Relaxed surfaces of Mn2Pd3 (Cmmm)

Miller indices refer to the conventional cell with roughly a = 20.1 Å, b = 4.0 Å, c = 3.6 Å. A slab's termination, or an adsorbate's site, needn't be the most stable one. Unless it was free, the lattice is the bulk crystal's, which may come from another functional.

A (100) slab (8 Mn and 12 Pd atoms), relaxed in r2SCAN:
20
Lattice="3.6881 0 0 0 3.9967 0 0 0 32.3696" pbc="T T F"
Pd 1.844 0 7.214
Mn 0 1.998 7.169
Pd 1.844 1.998 9.091
Mn 0 0 9.243
Pd 1.844 0 11.173
Pd 0 1.998 11.166
Mn 0 0 13.11
Pd 1.844 1.998 13.23
Pd 1.844 0 15.19
Mn 0 1.998 15.178
Mn 0 0 17.191
Pd 1.844 1.998 17.18
Pd 1.844 0 19.14
Mn 0 1.998 19.26
Pd 0 0 21.204
Pd 1.844 1.998 21.197
Mn 0 1.998 23.126
Pd 1.844 0 23.279
Mn 0 0 25.2
Pd 1.844 1.998 25.155

A (010) slab (24 Mn and 36 Pd atoms), relaxed in r2SCAN:
60
Lattice="3.6881 0 0 0 20.0755 0 0 0 24.2717" pbc="T T F"
Pd 0 0 7.136
Mn 0 4.008 7.128
Pd 1.844 10.038 7.148
Mn 0 16.067 7.128
Pd 1.844 2.103 7.196
Pd 1.844 6.027 7.193
Mn 0 8.105 7.198
Mn 0 11.97 7.198
Pd 1.844 14.048 7.193
Pd 1.844 17.973 7.196
Pd 1.844 0 9.109
Mn 0 1.925 9.115
Pd 1.844 4.033 9.128
Mn 0 6.033 9.134
Pd 1.844 7.988 9.148
Pd 0 10.038 9.145
Pd 1.844 12.088 9.148
Mn 0 14.043 9.134
Pd 1.844 16.043 9.128
Mn 0 18.15 9.115
Pd 0 0 11.108
Pd 1.844 2.07 11.132
Mn 0 4.006 11.13
Pd 1.844 6.011 11.138
Pd 1.844 14.065 11.138
Mn 0 16.069 11.13
Pd 1.844 18.005 11.132
Mn 0 8.102 11.151
Pd 1.844 10.038 11.164
Mn 0 11.973 11.151
Pd 1.844 0 13.108
Mn 0 1.935 13.121
Pd 1.844 4.027 13.133
Mn 0 6.032 13.142
Pd 1.844 7.967 13.14
Pd 1.844 12.108 13.14
Mn 0 14.044 13.142
Pd 1.844 16.049 13.133
Mn 0 18.14 13.121
Pd 0 10.038 13.164
Pd 0 0 15.127
Pd 1.844 2.05 15.124
Mn 0 4.005 15.137
Pd 1.844 6.005 15.144
Pd 1.844 14.071 15.144
Mn 0 16.07 15.137
Pd 1.844 18.026 15.124
Mn 0 8.112 15.157
Pd 1.844 10.038 15.163
Mn 0 11.963 15.157
Pd 1.844 0 17.124
Mn 0 1.933 17.074
Pd 1.844 4.01 17.079
Mn 0 6.029 17.144
Pd 1.844 7.935 17.076
Pd 0 10.038 17.136
Pd 1.844 12.141 17.076
Mn 0 14.046 17.144
Pd 1.844 16.065 17.079
Mn 0 18.143 17.074

A (111) slab (32 Mn and 48 Pd atoms), relaxed in r2SCAN:
80
Lattice="5.4383 0 0 2.5011 20.2576 0 0 0 25.5774" pbc="T T F"
Pd 2.609 7.809 7.298
Mn 5.338 8.002 7.274
Mn 5.383 11.862 7.767
Pd 2.654 12.017 7.816
Mn 1.375 5.726 8.246
Pd 4.09 5.731 8.316
Mn 5.312 15.932 8.323
Pd 2.547 15.931 8.414
Pd 1.359 9.791 8.618
Pd 4.086 9.781 8.673
Pd 2.864 19.91 8.805
Pd 5.597 19.92 8.797
Mn 2.895 3.545 9.288
Mn 6.867 13.746 9.294
Pd 4.165 13.781 9.267
Pd 5.58 3.59 9.374
Pd 5.661 7.547 9.829
Pd 4.228 17.714 9.818
Mn 6.94 17.883 9.846
Mn 2.932 7.661 9.851
Mn 4.445 1.332 10.339
Mn 2.913 11.505 10.349
Pd 1.715 1.494 10.368
Pd 5.634 11.628 10.377
Pd 1.691 5.403 10.9
Mn 4.407 5.415 10.908
Mn 2.958 15.59 10.929
Pd 5.675 15.573 10.919
Pd 1.672 9.409 11.401
Pd 4.395 9.4 11.426
Pd 2.956 19.536 11.47
Pd 5.669 19.542 11.471
Mn 0.448 3.232 11.985
Pd 3.17 3.25 11.974
Pd 1.68 13.395 11.982
Mn 4.402 13.387 11.962
Pd 3.146 7.176 12.492
Mn 5.868 7.303 12.526
Pd 7.133 17.31 12.546
Mn 4.413 17.446 12.541
Mn 5.867 11.127 13.036
Pd 3.147 11.263 13.031
Mn 1.911 1.012 13.051
Pd 4.634 1.14 13.084
Mn 1.893 5.083 13.592
Pd 4.609 5.065 13.602
Pd 3.162 15.178 13.595
Mn 5.879 15.186 13.614
Pd 1.886 9.037 14.107
Pd 4.611 9.031 14.106
Pd 3.17 19.164 14.176
Pd 5.885 19.174 14.151
Mn 1.884 12.984 14.648
Pd 0.65 2.912 14.677
Mn 3.371 2.9 14.668
Pd 4.605 13.001 14.657
Pd 6.063 6.821 15.209
Mn 3.334 6.984 15.237
Pd 4.647 16.946 15.2
Mn 7.367 17.069 15.228
Mn 4.848 0.655 15.726
Pd 2.119 0.768 15.749
Mn 3.338 10.69 15.731
Pd 6.051 10.859 15.758
Pd 2.198 4.725 16.203
Mn 4.882 4.769 16.288
Mn 3.413 14.827 16.283
Pd 6.115 14.793 16.309
Pd 1.977 8.663 16.772
Pd 4.683 8.653 16.779
Pd 6.195 18.793 16.904
Pd 3.483 18.783 16.959
Pd 2.293 12.643 17.163
Mn 0.967 2.59 17.331
Pd 3.689 2.585 17.261
Mn 4.967 12.641 17.253
Pd 2.188 16.557 17.761
Mn 4.898 16.713 17.809
Mn 2.442 0.314 18.304
Pd 5.172 0.507 18.28

A (011) slab (32 Mn and 48 Pd atoms), relaxed in r2SCAN:
80
Lattice="5.4383 0 0 0 20.0755 0 0 0 23.7664" pbc="T T F"
Mn 3.936 1.942 7.222
Pd 1.207 2.101 7.249
Mn 3.853 6.052 7.238
Pd 1.393 10.038 7.182
Pd 4.128 10.038 7.176
Mn 3.853 14.024 7.238
Pd 1.207 17.974 7.249
Mn 3.936 18.134 7.222
Pd 1.087 6.06 7.324
Pd 1.087 14.016 7.324
Pd 5.361 0 8.342
Pd 2.652 0 8.393
Pd 2.708 4.043 8.456
Mn 5.412 4.012 8.489
Pd 2.756 8.011 8.489
Mn 0.034 8.178 8.494
Mn 0.034 11.897 8.494
Pd 2.756 12.065 8.489
Pd 2.708 16.033 8.456
Mn 5.412 16.064 8.489
Mn 1.458 1.929 9.827
Pd 4.176 2.057 9.84
Pd 4.176 18.019 9.84
Mn 1.458 18.147 9.827
Pd 4.209 6.038 9.86
Mn 1.491 6.054 9.866
Pd 1.481 10.038 9.882
Pd 4.193 10.038 9.885
Mn 1.491 14.021 9.866
Pd 4.209 14.038 9.86
Pd 0.204 0 11.152
Pd 2.926 0 11.178
Pd 0.214 4.026 11.201
Mn 2.936 4.017 11.18
Pd 0.223 7.976 11.245
Mn 2.943 8.109 11.227
Mn 2.943 11.966 11.227
Pd 0.223 12.099 11.245
Pd 0.214 16.05 11.201
Mn 2.936 16.059 11.18
Mn 4.4 1.928 12.54
Pd 1.681 2.061 12.521
Pd 1.681 18.014 12.521
Mn 4.4 18.147 12.54
Pd 1.69 6.012 12.565
Mn 4.407 6.021 12.586
Pd 1.701 10.038 12.614
Pd 4.417 10.038 12.589
Pd 1.69 14.064 12.565
Mn 4.407 14.054 12.586
Pd 0.423 0 13.884
Pd 3.149 0 13.882
Mn 0.413 3.983 13.9
Pd 3.134 4 13.906
Pd 3.166 7.981 13.926
Mn 0.447 8.109 13.939
Mn 0.447 11.967 13.939
Pd 3.166 12.095 13.926
Mn 0.413 16.092 13.9
Pd 3.134 16.075 13.906
Mn 1.87 1.86 15.272
Pd 4.587 2.027 15.278
Mn 1.931 6.026 15.277
Pd 4.634 5.995 15.311
Mn 1.931 14.049 15.277
Pd 4.634 14.08 15.311
Pd 4.587 18.048 15.278
Mn 1.87 18.216 15.272
Pd 1.982 10.038 15.424
Pd 4.691 10.038 15.373
Pd 0.818 3.978 16.442
Pd 0.818 16.097 16.442
Mn 3.49 3.986 16.528
Pd 0.697 7.936 16.517
Mn 3.407 8.096 16.544
Mn 3.407 11.98 16.544
Pd 0.697 12.139 16.517
Mn 3.49 16.089 16.528
Pd 0.511 0 16.584
Pd 3.215 0 16.591

A (110) slab (24 Mn and 36 Pd atoms), relaxed in r2SCAN:
60
Lattice="3.6881 0 0 0 20.4695 0 0 0 26.0393" pbc="T T F"
Pd 0 11.054 7.23
Pd 1.844 9.013 7.65
Pd 1.844 19.223 7.676
Mn 0 7.119 7.917
Mn 0 17.326 7.938
Pd 1.844 5.145 8.359
Pd 1.844 15.375 8.362
Mn 0 3.091 8.739
Mn 0 13.289 8.694
Pd 1.844 1.197 9.022
Pd 1.844 11.444 9.114
Mn 0 9.533 9.491
Mn 0 19.767 9.507
Pd 1.844 7.462 9.889
Pd 1.844 17.696 9.894
Mn 0 5.493 10.261
Mn 0 15.704 10.265
Pd 1.844 3.572 10.64
Pd 1.844 13.808 10.656
Pd 0 1.552 11.016
Pd 0 11.793 11.069
Pd 1.844 9.77 11.491
Pd 1.844 20.007 11.474
Mn 0 7.87 11.848
Mn 0 18.1 11.852
Pd 1.844 5.902 12.222
Pd 1.844 16.136 12.224
Mn 0 3.846 12.624
Mn 0 14.079 12.638
Pd 1.844 1.949 13.004
Pd 1.844 12.187 13.036
Mn 0 0.057 13.401
Mn 0 10.291 13.415
Pd 1.844 8.234 13.817
Pd 1.844 18.47 13.815
Mn 0 6.266 14.192
Mn 0 16.506 14.187
Pd 1.844 4.367 14.548
Pd 1.844 14.599 14.565
Pd 0 2.344 14.97
Pd 0 12.585 15.023
Pd 1.844 0.328 15.384
Pd 1.844 10.565 15.4
Mn 0 8.643 15.779
Mn 0 18.902 15.774
Pd 1.844 16.91 16.145
Pd 1.844 6.674 16.15
Mn 0 4.603 16.549
Mn 0 14.839 16.532
Pd 1.844 2.693 16.926
Pd 1.844 12.94 17.017
Mn 0 0.847 17.345
Mn 0 11.046 17.301
Pd 1.844 8.991 17.681
Pd 1.844 19.231 17.677
Mn 0 7.018 18.123
Mn 0 17.28 18.101
Pd 1.844 5.124 18.389
Pd 1.844 15.383 18.363
Pd 0 3.082 18.81

A (401) slab (32 Mn and 48 Pd atoms), relaxed in r2SCAN:
80
Lattice="3.9967 0 0 0 24.913 0 0 0 26.1678" pbc="T T F"
Pd 0 18.042 7.205
Mn 1.998 2.771 7.576
Mn 0 15.342 7.568
Pd 0 12.413 7.937
Pd 1.998 24.85 7.92
Mn 1.998 22.182 8.129
Mn 0 9.765 8.166
Pd 1.998 19.575 8.4
Pd 0 4.404 8.463
Pd 0 7.127 8.46
Pd 1.998 16.829 8.533
Pd 0 1.627 8.822
Pd 1.998 14.083 8.842
Mn 0 23.859 9.246
Mn 1.998 11.427 9.275
Pd 1.998 8.713 9.545
Pd 0 21.147 9.515
Mn 1.998 5.915 9.685
Mn 0 18.39 9.755
Pd 1.998 3.322 10.066
Pd 0 15.763 10.111
Mn 1.998 0.65 10.455
Mn 0 13.107 10.477
Pd 1.998 22.764 10.73
Pd 0 10.311 10.77
Mn 0 7.608 11.013
Mn 1.998 20.062 10.999
Pd 0 4.952 11.249
Pd 1.998 17.399 11.315
Pd 0 2.193 11.556
Pd 1.998 14.646 11.58
Pd 1.998 11.892 11.908
Pd 0 24.35 11.877
Mn 0 21.684 12.212
Mn 1.998 9.234 12.258
Pd 1.998 6.518 12.464
Pd 0 18.976 12.476
Mn 1.998 3.738 12.691
Mn 0 16.193 12.735
Pd 1.998 1.095 13.072
Pd 0 13.546 13.096
Mn 1.998 23.36 13.433
Mn 0 10.902 13.477
Pd 0 8.123 13.704
Pd 1.998 20.577 13.691
Mn 0 5.407 13.91
Mn 1.998 17.87 13.955
Pd 0 2.749 14.26
Pd 1.998 15.203 14.291
Pd 1.998 12.447 14.612
Pd 0 24.908 14.587
Pd 1.998 9.689 14.919
Pd 0 22.154 14.852
Mn 1.998 7.032 15.155
Mn 0 19.491 15.168
Pd 1.998 4.329 15.397
Pd 0 16.788 15.437
Mn 1.998 1.534 15.691
Mn 0 13.99 15.713
Pd 0 11.319 16.103
Pd 1.998 23.79 16.056
Mn 1.998 21.163 16.411
Mn 0 8.725 16.483
Pd 0 5.927 16.622
Pd 1.998 18.405 16.652
Mn 0 3.213 16.892
Mn 1.998 15.693 16.921
Pd 0 0.557 17.325
Pd 1.998 13.012 17.345
Pd 0 22.724 17.635
Pd 1.998 7.513 17.708
Pd 1.998 10.236 17.705
Pd 0 19.977 17.767
Mn 1.998 4.875 18.001
Mn 0 17.37 18.038
Pd 1.998 2.228 18.23
Pd 0 14.703 18.248
Mn 0 11.87 18.593
Mn 1.998 24.211 18.598
Pd 1.998 21.511 18.962
